Relaxed structures from a DFT study of the Ti vacancy on Si-terminated C49 TiSi2(021)

They can include metastable forms and reference structures, such as a clean host or a free molecule. Learned potentials proposed many of the starting structures, and made any amorphous part.

A slab (Si144Ti71), relaxed in r2SCAN with the first 84 atoms held:
215
Lattice="10.5808 15.2797 0 -10.5808 15.2797 0 0 0 24" pbc="T T F"
Si -1.763 3.046 6.5
Si 1.763 3.046 6.5
Si -7.054 10.686 6.5
Si -3.527 10.686 6.5
Si 0 10.686 6.5
Si 3.527 10.686 6.5
Si 7.054 10.686 6.5
Si -5.29 18.326 6.5
Si -1.764 18.326 6.5
Si 1.763 18.326 6.5
Si 5.29 18.326 6.5
Si 0 25.966 6.5
Si -3.527 7.56 6.866
Si 0 7.56 6.866
Si 3.527 7.56 6.866
Si -8.817 15.2 6.866
Si -5.29 15.2 6.866
Si -1.763 15.2 6.866
Si 1.763 15.2 6.866
Si 5.29 15.2 6.866
Si 8.817 15.2 6.866
Si -3.527 22.839 6.866
Si 0 22.839 6.866
Si 3.527 22.839 6.866
Ti 0 4.976 7.518
Ti -5.29 12.616 7.518
Ti -1.764 12.616 7.518
Ti 1.763 12.616 7.518
Ti 5.29 12.616 7.518
Ti -7.054 20.256 7.518
Ti -3.527 20.256 7.518
Ti 0 20.256 7.518
Ti 3.527 20.256 7.518
Ti 7.054 20.256 7.518
Ti -1.764 27.896 7.518
Ti 1.763 27.896 7.518
Ti 0 1.678 7.794
Ti -5.29 9.318 7.794
Ti -1.763 9.318 7.794
Ti 1.764 9.318 7.794
Ti 5.29 9.318 7.794
Ti -7.054 16.958 7.794
Ti -3.527 16.958 7.794
Ti 0 16.958 7.794
Ti 3.527 16.958 7.794
Ti 7.054 16.958 7.794
Ti -1.764 24.598 7.794
Ti 1.764 24.598 7.794
Si -1.764 6.735 8.446
Si 1.763 6.735 8.446
Si -7.054 14.375 8.446
Si -3.527 14.375 8.446
Si 0 14.375 8.446
Si 3.527 14.375 8.446
Si 7.054 14.375 8.446
Si -5.29 22.015 8.446
Si -1.764 22.015 8.446
Si 1.763 22.015 8.446
Si 5.29 22.015 8.446
Si 0 29.654 8.446
Si -1.764 3.609 8.812
Si 1.764 3.609 8.812
Si -7.054 11.248 8.812
Si -3.527 11.248 8.812
Si 0 11.248 8.812
Si 3.527 11.248 8.812
Si 7.054 11.248 8.812
Si -5.29 18.888 8.812
Si -1.763 18.888 8.812
Si 1.763 18.888 8.812
Si 5.29 18.888 8.812
Si 0 26.528 8.812
Si -3.527 9.022 9.653
Si 0 9.022 9.653
Si 3.527 9.022 9.653
Si -8.817 16.662 9.653
Si -5.29 16.662 9.653
Si -1.764 16.662 9.653
Si 1.763 16.662 9.653
Si 5.29 16.662 9.653
Si 8.817 16.662 9.653
Si -3.527 24.302 9.653
Si 0 24.302 9.653
Si 3.527 24.302 9.653
Si -3.527 5.89 10.036
Si 0 5.893 10.036
Si 3.522 5.89 10.03
Si -8.817 13.532 10.039
Si 1.763 13.532 10.039
Si 5.293 13.527 10.032
Si 8.815 13.527 10.032
Si -3.527 21.185 10.029
Si 0.005 21.17 10.03
Si 3.527 21.172 10.036
Si -5.288 13.532 10.054
Si -1.766 13.532 10.054
Ti -0.006 3.326 10.666
Ti -5.289 10.957 10.666
Ti -1.765 10.956 10.666
Ti 1.764 10.959 10.661
Ti 5.293 10.956 10.66
Ti -7.043 18.581 10.688
Ti -3.527 18.612 10.664
Ti -0.011 18.581 10.688
Ti 3.533 18.606 10.666
Ti 7.054 18.603 10.663
Ti -1.766 26.236 10.66
Ti 1.762 26.238 10.661
Ti -0.011 0.025 10.972
Ti -5.291 7.665 10.984
Ti -1.762 7.665 10.984
Ti 1.762 7.666 10.976
Ti 5.282 7.665 10.973
Ti -7.042 15.318 11.016
Ti -3.527 15.306 10.994
Ti -0.012 15.318 11.016
Ti 3.537 15.305 10.972
Ti 7.054 15.304 10.979
Ti -1.755 22.944 10.974
Ti 1.765 22.946 10.976
Si -1.762 5.083 11.629
Si 1.781 5.075 11.642
Si -7.053 12.716 11.622
Si -3.527 12.713 11.644
Si -0.001 12.716 11.622
Si 3.535 12.716 11.619
Si 7.054 12.72 11.621
Si -5.285 20.35 11.647
Si -1.768 20.35 11.647
Si 1.746 20.355 11.642
Si 5.289 20.363 11.629
Si -0.008 27.996 11.619
Si -3.527 9.642 12.001
Si 0.002 9.643 12
Si 3.528 9.646 11.999
Si -8.851 17.276 11.979
Si -5.211 17.256 12.03
Si -1.843 17.257 12.03
Si 1.798 17.276 11.979
Si 5.297 17.287 11.999
Si 8.811 17.287 11.999
Si -3.527 24.929 11.995
Si -0.001 24.926 11.999
Si 3.525 24.923 12
Si -3.527 7.427 12.825
Si 0.004 7.426 12.826
Si 3.523 7.423 12.813
Si -8.856 15.054 12.817
Si 1.802 15.054 12.817
Si 5.294 15.069 12.823
Si 8.814 15.069 12.823
Si -3.527 22.695 12.798
Si 0.004 22.703 12.813
Si 3.523 22.705 12.826
Si -5.264 15.053 12.898
Si -1.791 15.053 12.898
Si -3.527 19.552 13.188
Si 0.001 4.199 13.287
Si -5.299 11.83 13.288
Si -1.755 11.83 13.288
Si 1.787 11.819 13.268
Si 5.298 11.829 13.273
Si -7.054 19.503 13.251
Si 0 19.503 13.251
Si 3.526 19.479 13.287
Si 7.054 19.477 13.282
Si -1.771 27.109 13.273
Si 1.74 27.099 13.268
Ti -0.015 1.599 13.834
Ti -5.295 9.236 13.832
Ti -1.759 9.236 13.832
Ti 1.77 9.233 13.834
Ti 5.298 9.241 13.826
Ti -7.163 16.874 13.811
Ti 0.109 16.874 13.811
Ti 3.542 16.878 13.834
Ti 7.054 16.878 13.836
Ti -1.771 24.521 13.826
Ti 1.757 24.512 13.834
Ti -1.762 6.02 14.1
Ti 1.771 6.026 14.109
Ti -7.116 13.642 14.065
Ti -3.527 13.634 14.132
Ti 0.061 13.642 14.066
Ti 3.542 13.639 14.088
Ti 7.054 13.655 14.09
Ti 1.756 21.306 14.109
Ti 5.289 21.299 14.1
Ti -5.284 21.351 14.051
Ti -1.77 21.352 14.051
Ti -0.015 28.918 14.088
Si -4.704 17.278 14.5
Si -2.35 17.279 14.5
Si -1.764 3.491 14.812
Si 1.793 3.507 14.8
Si -7.08 11.126 14.799
Si -3.527 11.101 14.806
Si 0.026 11.126 14.799
Si 3.54 11.114 14.801
Si 7.054 11.129 14.808
Si 1.734 18.786 14.8
Si 5.291 18.771 14.812
Si -0.013 26.393 14.801
Si -3.527 7.664 15.123
Si 0.004 7.667 15.125
Si 3.553 7.672 15.113
Si -8.856 15.297 15.119
Si 1.803 15.297 15.119
Si 5.291 15.304 15.122
Si 8.816 15.304 15.122
Si 3.523 22.946 15.125
Si -3.527 22.962 15.105
Si -0.026 22.952 15.113
Si -5.436 15.157 15.254
Si -1.619 15.158 15.254

A slab (Si144Ti71), relaxed in r2SCAN with the first 84 atoms held:
215
Lattice="10.5808 15.2797 0 -10.5808 15.2797 0 0 0 24" pbc="T T F"
Si -1.763 3.046 6.5
Si 1.763 3.046 6.5
Si -7.054 10.686 6.5
Si -3.527 10.686 6.5
Si 0 10.686 6.5
Si 3.527 10.686 6.5
Si 7.054 10.686 6.5
Si -5.29 18.326 6.5
Si -1.764 18.326 6.5
Si 1.763 18.326 6.5
Si 5.29 18.326 6.5
Si 0 25.966 6.5
Si -3.527 7.56 6.866
Si 0 7.56 6.866
Si 3.527 7.56 6.866
Si -8.817 15.2 6.866
Si -5.29 15.2 6.866
Si -1.763 15.2 6.866
Si 1.763 15.2 6.866
Si 5.29 15.2 6.866
Si 8.817 15.2 6.866
Si -3.527 22.839 6.866
Si 0 22.839 6.866
Si 3.527 22.839 6.866
Ti 0 4.976 7.518
Ti -5.29 12.616 7.518
Ti -1.764 12.616 7.518
Ti 1.763 12.616 7.518
Ti 5.29 12.616 7.518
Ti -7.054 20.256 7.518
Ti -3.527 20.256 7.518
Ti 0 20.256 7.518
Ti 3.527 20.256 7.518
Ti 7.054 20.256 7.518
Ti -1.764 27.896 7.518
Ti 1.763 27.896 7.518
Ti 0 1.678 7.794
Ti -5.29 9.318 7.794
Ti -1.763 9.318 7.794
Ti 1.764 9.318 7.794
Ti 5.29 9.318 7.794
Ti -7.054 16.958 7.794
Ti -3.527 16.958 7.794
Ti 0 16.958 7.794
Ti 3.527 16.958 7.794
Ti 7.054 16.958 7.794
Ti -1.764 24.598 7.794
Ti 1.764 24.598 7.794
Si -1.764 6.735 8.446
Si 1.763 6.735 8.446
Si -7.054 14.375 8.446
Si -3.527 14.375 8.446
Si 0 14.375 8.446
Si 3.527 14.375 8.446
Si 7.054 14.375 8.446
Si -5.29 22.015 8.446
Si -1.764 22.015 8.446
Si 1.763 22.015 8.446
Si 5.29 22.015 8.446
Si 0 29.654 8.446
Si -1.764 3.609 8.812
Si 1.764 3.609 8.812
Si -7.054 11.248 8.812
Si -3.527 11.248 8.812
Si 0 11.248 8.812
Si 3.527 11.248 8.812
Si 7.054 11.248 8.812
Si -5.29 18.888 8.812
Si -1.763 18.888 8.812
Si 1.763 18.888 8.812
Si 5.29 18.888 8.812
Si 0 26.528 8.812
Si -3.527 9.022 9.653
Si 0 9.022 9.653
Si 3.527 9.022 9.653
Si -8.817 16.662 9.653
Si -5.29 16.662 9.653
Si -1.764 16.662 9.653
Si 1.763 16.662 9.653
Si 5.29 16.662 9.653
Si 8.817 16.662 9.653
Si -3.527 24.302 9.653
Si 0 24.302 9.653
Si 3.527 24.302 9.653
Si -3.529 5.888 10.034
Si -0.012 5.897 10.023
Si 3.526 5.893 10.027
Si -8.818 13.527 10.04
Si -5.293 13.528 10.043
Si -1.762 13.53 10.041
Si 1.76 13.533 10.038
Si 5.29 13.529 10.037
Si 8.818 13.528 10.04
Si -3.516 21.181 10.018
Si 0.004 21.166 10.029
Si 3.533 21.169 10.033
Ti -7.046 18.571 10.645
Ti -3.53 18.605 10.64
Ti 0.004 3.32 10.673
Ti -5.288 10.952 10.665
Ti -1.765 10.955 10.664
Ti 1.762 10.961 10.667
Ti 5.291 10.957 10.668
Ti -0.007 18.586 10.659
Ti 3.527 18.596 10.666
Ti 7.057 18.596 10.668
Ti -1.766 26.233 10.668
Ti 1.763 26.235 10.668
Ti 0.004 0.023 10.987
Ti -5.288 7.661 10.985
Ti -1.76 7.661 10.986
Ti 1.763 7.664 10.978
Ti 5.288 7.66 10.979
Ti -7.052 15.297 10.983
Ti -3.528 15.31 10.969
Ti -0.004 15.3 10.982
Ti 3.528 15.306 10.982
Ti 7.056 15.305 10.981
Ti -1.762 22.944 10.976
Ti 1.759 22.939 10.987
Si -1.766 5.08 11.628
Si 1.747 5.083 11.613
Si -7.048 12.716 11.626
Si -3.525 12.721 11.63
Si -0.01 12.722 11.626
Si 3.524 12.722 11.627
Si 7.053 12.718 11.631
Si -5.27 20.359 11.611
Si -1.776 20.354 11.627
Si 1.773 20.358 11.614
Si 5.295 20.357 11.63
Si 0 27.993 11.63
Si -3.522 9.644 12.006
Si 0 9.64 12.002
Si 3.527 9.641 12
Si -8.807 17.257 11.989
Si -5.198 17.275 12.041
Si 1.756 17.28 11.994
Si 5.291 17.284 12.002
Si 8.824 17.271 12
Si -3.528 24.897 12.003
Si -0.005 24.911 12.007
Si 3.526 24.927 12.005
Si -1.872 17.329 12.084
Si -3.52 7.426 12.83
Si 0.018 7.418 12.832
Si 3.529 7.421 12.834
Si -8.81 15.047 12.832
Si -5.261 15.103 12.849
Si -1.811 15.115 12.83
Si 1.754 15.062 12.823
Si 5.292 15.065 12.824
Si 8.817 15.053 12.828
Si -3.534 22.657 12.82
Si -0.015 22.687 12.833
Si 3.528 22.708 12.827
Si -7.052 19.481 13.051
Si -3.506 19.434 13.169
Si 0.03 19.476 13.225
Si -0.005 4.221 13.258
Si -5.286 11.848 13.28
Si 5.288 11.832 13.284
Si -1.771 11.852 13.29
Si 1.755 11.851 13.279
Si 3.533 19.472 13.276
Si 7.06 19.471 13.29
Si -1.766 27.104 13.288
Si 1.769 27.118 13.287
Ti 0.018 1.598 13.85
Ti -5.285 9.234 13.834
Ti -1.754 9.236 13.845
Ti 1.762 9.242 13.833
Ti 5.296 9.229 13.841
Ti -7.052 16.859 13.829
Ti -0.016 16.867 13.82
Ti 3.52 16.872 13.829
Ti 7.058 16.873 13.83
Ti -1.775 24.493 13.845
Ti 1.756 24.508 13.838
Ti -1.75 6.014 14.1
Ti 1.808 5.992 14.094
Ti -7.038 13.65 14.093
Ti -3.538 13.671 14.117
Ti -0.019 13.672 14.093
Ti 3.531 13.661 14.101
Ti 7.054 13.655 14.101
Ti -1.786 21.239 14.111
Ti -5.337 21.253 14.093
Ti 1.764 21.292 14.098
Ti 5.294 21.294 14.1
Ti -0.003 28.932 14.098
Si -1.661 18.685 14.736
Si 1.7 3.386 14.815
Si -1.736 3.48 14.807
Si -7.045 11.13 14.809
Si -3.534 11.114 14.811
Si -0.005 11.144 14.807
Si 3.518 11.138 14.811
Si 7.046 11.126 14.813
Si 1.768 18.765 14.8
Si 5.291 18.761 14.809
Si 0.006 26.4 14.809
Si 0.037 7.645 15.129
Si -3.519 7.66 15.127
Si 3.535 7.708 15.134
Si -8.785 15.302 15.128
Si 1.746 15.294 15.122
Si 5.292 15.309 15.12
Si 8.824 15.306 15.125
Si -5.236 15.435 15.141
Si -1.872 15.383 15.118
Si -3.558 22.896 15.123
Si -0.032 22.91 15.133
Si 3.521 22.939 15.124
Si -6.627 19.2 15.316

A slab (Si144Ti71), relaxed in r2SCAN with the first 84 atoms held:
215
Lattice="10.5808 15.2797 0 -10.5808 15.2797 0 0 0 24" pbc="T T F"
Si -1.763 3.046 6.5
Si 1.763 3.046 6.5
Si -7.054 10.686 6.5
Si -3.527 10.686 6.5
Si 0 10.686 6.5
Si 3.527 10.686 6.5
Si 7.054 10.686 6.5
Si -5.29 18.326 6.5
Si -1.764 18.326 6.5
Si 1.763 18.326 6.5
Si 5.29 18.326 6.5
Si 0 25.966 6.5
Si -3.527 7.56 6.866
Si 0 7.56 6.866
Si 3.527 7.56 6.866
Si -8.817 15.2 6.866
Si -5.29 15.2 6.866
Si -1.763 15.2 6.866
Si 1.763 15.2 6.866
Si 5.29 15.2 6.866
Si 8.817 15.2 6.866
Si -3.527 22.839 6.866
Si 0 22.839 6.866
Si 3.527 22.839 6.866
Ti 0 4.976 7.518
Ti -5.29 12.616 7.518
Ti -1.764 12.616 7.518
Ti 1.763 12.616 7.518
Ti 5.29 12.616 7.518
Ti -7.054 20.256 7.518
Ti -3.527 20.256 7.518
Ti 0 20.256 7.518
Ti 3.527 20.256 7.518
Ti 7.054 20.256 7.518
Ti -1.764 27.896 7.518
Ti 1.763 27.896 7.518
Ti 0 1.678 7.794
Ti -5.29 9.318 7.794
Ti -1.763 9.318 7.794
Ti 1.764 9.318 7.794
Ti 5.29 9.318 7.794
Ti -7.054 16.958 7.794
Ti -3.527 16.958 7.794
Ti 0 16.958 7.794
Ti 3.527 16.958 7.794
Ti 7.054 16.958 7.794
Ti -1.764 24.598 7.794
Ti 1.764 24.598 7.794
Si -1.764 6.735 8.446
Si 1.763 6.735 8.446
Si -7.054 14.375 8.446
Si -3.527 14.375 8.446
Si 0 14.375 8.446
Si 3.527 14.375 8.446
Si 7.054 14.375 8.446
Si -5.29 22.015 8.446
Si -1.764 22.015 8.446
Si 1.763 22.015 8.446
Si 5.29 22.015 8.446
Si 0 29.654 8.446
Si -1.764 3.609 8.812
Si 1.764 3.609 8.812
Si -7.054 11.248 8.812
Si -3.527 11.248 8.812
Si 0 11.248 8.812
Si 3.527 11.248 8.812
Si 7.054 11.248 8.812
Si -5.29 18.888 8.812
Si -1.763 18.888 8.812
Si 1.763 18.888 8.812
Si 5.29 18.888 8.812
Si 0 26.528 8.812
Si -3.527 9.022 9.653
Si 0 9.022 9.653
Si 3.527 9.022 9.653
Si -8.817 16.662 9.653
Si -5.29 16.662 9.653
Si -1.764 16.662 9.653
Si 1.763 16.662 9.653
Si 5.29 16.662 9.653
Si 8.817 16.662 9.653
Si -3.527 24.302 9.653
Si 0 24.302 9.653
Si 3.527 24.302 9.653
Si -3.527 5.896 10.041
Si 0 5.9 10.037
Si 3.524 5.887 10.016
Si -8.818 13.527 10.041
Si -1.765 13.536 10.048
Si 1.763 13.53 10.035
Si 5.291 13.518 10.037
Si 8.814 13.521 10.036
Si -3.509 21.172 10.001
Si -0.006 21.156 10.044
Si 3.515 21.171 10.049
Si -5.291 13.539 10.056
Ti -3.521 18.609 10.575
Ti -0.006 3.331 10.679
Ti 5.29 10.939 10.671
Ti -5.288 10.955 10.669
Ti -1.765 10.963 10.677
Ti 1.762 10.96 10.667
Ti -7.047 18.584 10.674
Ti -0.007 18.576 10.67
Ti 3.532 18.604 10.667
Ti 7.056 18.604 10.671
Ti -1.766 26.225 10.661
Ti 1.757 26.229 10.669
Ti 5.292 7.681 10.907
Ti -0.008 0.02 10.984
Ti -5.291 7.665 10.994
Ti -1.745 7.665 11.002
Ti 1.783 7.667 10.993
Ti -7.044 15.315 11.004
Ti -3.531 15.324 10.989
Ti 0.002 15.3 10.973
Ti 3.538 15.3 10.976
Ti 7.052 15.299 10.982
Ti -1.785 22.928 10.995
Ti 1.744 22.938 10.997
Si -1.761 5.092 11.638
Si 1.768 5.085 11.644
Si -7.054 12.718 11.626
Si -3.531 12.739 11.648
Si 0.001 12.724 11.63
Si 3.53 12.709 11.626
Si 7.05 12.704 11.626
Si -1.783 20.321 11.646
Si -5.266 20.437 11.631
Si 5.291 20.366 11.634
Si -0.009 27.982 11.623
Si 1.733 20.349 11.653
Si 0.011 9.638 12.012
Si 3.518 9.583 11.99
Si -3.522 9.652 12.011
Si -8.854 17.262 11.975
Si -1.876 17.312 12.048
Si 1.79 17.269 11.973
Si 5.295 17.284 12.002
Si 8.806 17.267 11.995
Si -3.52 24.85 11.988
Si -0.023 24.893 12.011
Si 3.52 24.923 12.01
Si -5.185 17.375 12.101
Si 3.672 7.311 12.821
Si -3.515 7.435 12.837
Si -8.842 15.046 12.822
Si 1.781 15.041 12.804
Si 8.803 15.046 12.829
Si -1.782 15.092 12.839
Si 5.294 15.065 12.827
Si -3.66 22.574 12.81
Si -0.067 22.658 12.838
Si 3.511 22.699 12.833
Si 0.062 7.41 12.855
Si -5.261 15.189 12.936
Si -3.576 19.265 13.062
Si -6.975 19.501 13.079
Si 0.012 4.236 13.286
Si 1.757 11.843 13.279
Si 5.288 11.831 13.275
Si -5.292 11.858 13.288
Si -1.78 11.887 13.311
Si -0.071 19.433 13.327
Si 3.519 19.484 13.29
Si 7.058 19.487 13.298
Si -1.771 27.09 13.268
Si 1.748 27.094 13.282
Ti 0.065 16.862 13.748
Ti -0.03 1.585 13.85
Ti -5.293 9.248 13.842
Ti 1.798 9.241 13.849
Ti 5.295 9.236 13.781
Ti -7.134 16.878 13.773
Ti 3.526 16.877 13.832
Ti 7.056 16.881 13.841
Ti -1.819 24.496 13.85
Ti 1.728 24.493 13.841
Ti -1.745 9.255 13.852
Ti -1.738 6.041 14.116
Ti 7.05 13.641 14.097
Ti -7.07 13.658 14.066
Ti -3.558 13.738 14.12
Ti -0.009 13.697 14.076
Ti 3.533 13.651 14.101
Ti -1.893 21.211 14.132
Ti 1.726 21.299 14.119
Ti 5.291 21.31 14.107
Ti -0.013 28.908 14.088
Ti 1.918 5.982 14.16
Si -2.009 18.29 14.723
Si 1.651 3.281 14.819
Si -1.739 3.502 14.812
Si -7.063 11.127 14.8
Si 3.516 11.111 14.789
Si 7.055 11.099 14.79
Si -3.535 11.158 14.823
Si -0.003 11.159 14.805
Ti -4.622 17.686 14.817
Si 1.752 18.764 14.793
Si 5.287 18.776 14.811
Si -0.018 26.363 14.792
Si 3.924 7.461 15.109
Si 0.1 7.642 15.149
Si -3.517 7.678 15.132
Si -8.833 15.296 15.13
Si 1.751 15.302 15.101
Si 5.296 15.304 15.123
Si 8.81 15.285 15.129
Si -1.976 15.792 15.087
Si -3.929 22.621 15.092
Si -0.128 22.874 15.13
Si 3.505 22.945 15.129
Si -5.505 15.352 15.274
Si -6.765 19.157 15.369

A slab (Si144Ti71), relaxed in r2SCAN with the first 84 atoms held:
215
Lattice="10.5808 15.2797 0 -10.5808 15.2797 0 0 0 24" pbc="T T F"
Si -1.763 3.046 6.5
Si 1.763 3.046 6.5
Si -7.054 10.686 6.5
Si -3.527 10.686 6.5
Si 0 10.686 6.5
Si 3.527 10.686 6.5
Si 7.054 10.686 6.5
Si -5.29 18.326 6.5
Si -1.764 18.326 6.5
Si 1.763 18.326 6.5
Si 5.29 18.326 6.5
Si 0 25.966 6.5
Si -3.527 7.56 6.866
Si 0 7.56 6.866
Si 3.527 7.56 6.866
Si -8.817 15.2 6.866
Si -5.29 15.2 6.866
Si -1.763 15.2 6.866
Si 1.763 15.2 6.866
Si 5.29 15.2 6.866
Si 8.817 15.2 6.866
Si -3.527 22.839 6.866
Si 0 22.839 6.866
Si 3.527 22.839 6.866
Ti 0 4.976 7.518
Ti -5.29 12.616 7.518
Ti -1.764 12.616 7.518
Ti 1.763 12.616 7.518
Ti 5.29 12.616 7.518
Ti -7.054 20.256 7.518
Ti -3.527 20.256 7.518
Ti 0 20.256 7.518
Ti 3.527 20.256 7.518
Ti 7.054 20.256 7.518
Ti -1.764 27.896 7.518
Ti 1.763 27.896 7.518
Ti 0 1.678 7.794
Ti -5.29 9.318 7.794
Ti -1.763 9.318 7.794
Ti 1.764 9.318 7.794
Ti 5.29 9.318 7.794
Ti -7.054 16.958 7.794
Ti -3.527 16.958 7.794
Ti 0 16.958 7.794
Ti 3.527 16.958 7.794
Ti 7.054 16.958 7.794
Ti -1.764 24.598 7.794
Ti 1.764 24.598 7.794
Si -1.764 6.735 8.446
Si 1.763 6.735 8.446
Si -7.054 14.375 8.446
Si -3.527 14.375 8.446
Si 0 14.375 8.446
Si 3.527 14.375 8.446
Si 7.054 14.375 8.446
Si -5.29 22.015 8.446
Si -1.764 22.015 8.446
Si 1.763 22.015 8.446
Si 5.29 22.015 8.446
Si 0 29.654 8.446
Si -1.764 3.609 8.812
Si 1.764 3.609 8.812
Si -7.054 11.248 8.812
Si -3.527 11.248 8.812
Si 0 11.248 8.812
Si 3.527 11.248 8.812
Si 7.054 11.248 8.812
Si -5.29 18.888 8.812
Si -1.763 18.888 8.812
Si 1.763 18.888 8.812
Si 5.29 18.888 8.812
Si 0 26.528 8.812
Si -3.527 9.022 9.653
Si 0 9.022 9.653
Si 3.527 9.022 9.653
Si -8.817 16.662 9.653
Si -5.29 16.662 9.653
Si -1.764 16.662 9.653
Si 1.763 16.662 9.653
Si 5.29 16.662 9.653
Si 8.817 16.662 9.653
Si -3.527 24.302 9.653
Si 0 24.302 9.653
Si 3.527 24.302 9.653
Si -3.525 5.895 10.038
Si -0.002 5.892 10.034
Si 3.527 5.894 10.033
Si -8.825 13.528 10.032
Si -1.735 13.546 10.048
Si 1.765 13.537 10.037
Si 5.294 13.527 10.033
Si 8.818 13.527 10.033
Si -5.31 13.55 10.035
Si -3.525 21.168 10.039
Si -0.004 21.168 10.039
Si 3.526 21.176 10.036
Ti -0.007 3.325 10.663
Ti -5.293 10.959 10.665
Ti -1.762 10.955 10.675
Ti 1.769 10.961 10.664
Ti 5.294 10.957 10.662
Ti -7.067 18.604 10.655
Ti -3.534 18.597 10.667
Ti 0.013 18.605 10.665
Ti 3.538 18.609 10.659
Ti 7.054 18.605 10.664
Ti -1.765 26.237 10.664
Ti 1.753 26.236 10.662
Ti -0.003 0.026 10.983
Ti -5.285 7.675 10.984
Ti -1.767 7.673 10.984
Ti 1.768 7.664 10.977
Ti 5.293 7.664 10.982
Ti -7.074 15.305 10.978
Ti -3.495 15.295 11.046
Ti -0.009 15.314 11.013
Ti 3.54 15.306 10.975
Ti 7.055 15.305 10.98
Ti -1.767 22.942 10.982
Ti 1.759 22.945 10.977
Si -3.54 12.67 11.52
Si -1.763 5.088 11.629
Si 1.758 5.082 11.62
Si -7.055 12.717 11.635
Si -0.005 12.721 11.645
Si 3.536 12.717 11.622
Si 7.057 12.719 11.624
Si -5.293 20.363 11.622
Si -1.762 20.351 11.639
Si 1.765 20.365 11.625
Si 5.295 20.372 11.623
Si -0.005 27.998 11.627
Si -3.527 9.65 12.039
Si 0.021 9.626 11.991
Si 3.533 9.644 12
Si -8.841 17.288 11.987
Si -5.332 17.308 11.987
Si -1.756 17.291 11.983
Si 1.804 17.283 11.98
Si 5.297 17.29 11.998
Si 8.812 17.288 11.998
Si -3.525 24.92 12.002
Si -0.009 24.915 12
Si 3.513 24.934 11.999
Si -3.525 7.428 12.84
Si 0.015 7.404 12.816
Si 3.53 7.425 12.821
Si -8.83 15.074 12.824
Si 1.798 15.058 12.814
Si 5.299 15.072 12.825
Si 8.816 15.07 12.824
Si -3.525 22.703 12.833
Si -0.011 22.693 12.821
Si 3.52 22.702 12.814
Si -5.35 15.111 12.853
Si -1.688 15.255 13.132
Si -5.35 11.781 13.222
Si -0.012 4.2 13.287
Si -1.666 11.727 13.258
Si 1.784 11.822 13.276
Si 5.303 11.832 13.27
Si -7.075 19.49 13.254
Si -3.544 19.486 13.278
Si 0.018 19.483 13.288
Si 3.548 19.493 13.268
Si 7.055 19.487 13.276
Si -1.763 27.114 13.28
Si 1.75 27.095 13.272
Si -3.242 13.546 13.709
Ti -0.008 1.603 13.829
Ti -5.343 9.211 13.819
Ti -1.699 9.186 13.818
Ti 1.773 9.226 13.833
Ti 5.292 9.236 13.839
Ti -7.1 16.921 13.817
Ti -3.645 16.94 13.793
Ti 0.139 16.94 13.835
Ti 3.546 16.884 13.841
Ti 7.054 16.881 13.836
Ti -1.763 24.513 13.844
Ti 1.75 24.496 13.825
Ti -1.781 6.025 14.099
Ti 1.764 6.012 14.088
Ti -7.118 13.63 14.11
Ti 0.076 13.632 14.082
Ti 3.55 13.644 14.087
Ti 7.058 13.655 14.092
Ti -5.298 21.301 14.089
Ti -1.766 21.278 14.109
Ti 1.77 21.305 14.093
Ti 5.312 21.312 14.092
Ti -0.004 28.941 14.094
Si -1.775 3.501 14.813
Si 1.76 3.473 14.785
Si -7.059 11.123 14.812
Si 0.036 11.115 14.841
Si 3.552 11.125 14.809
Si 7.057 11.131 14.813
Si -5.344 18.761 14.778
Si 1.821 18.798 14.799
Si 5.296 18.789 14.811
Si -0.008 26.414 14.819
Si -1.774 18.739 14.858
Si 0.008 7.64 15.113
Si 3.529 7.662 15.119
Si -3.523 7.779 15.14
Si -4.875 14.705 15.08
Si -8.789 15.315 15.127
Si 1.789 15.281 15.112
Si 5.298 15.303 15.123
Si 8.818 15.312 15.12
Si -3.527 22.944 15.13
Si -0.009 22.937 15.118
Si 3.533 22.934 15.11
Si -1.795 16.411 15.469
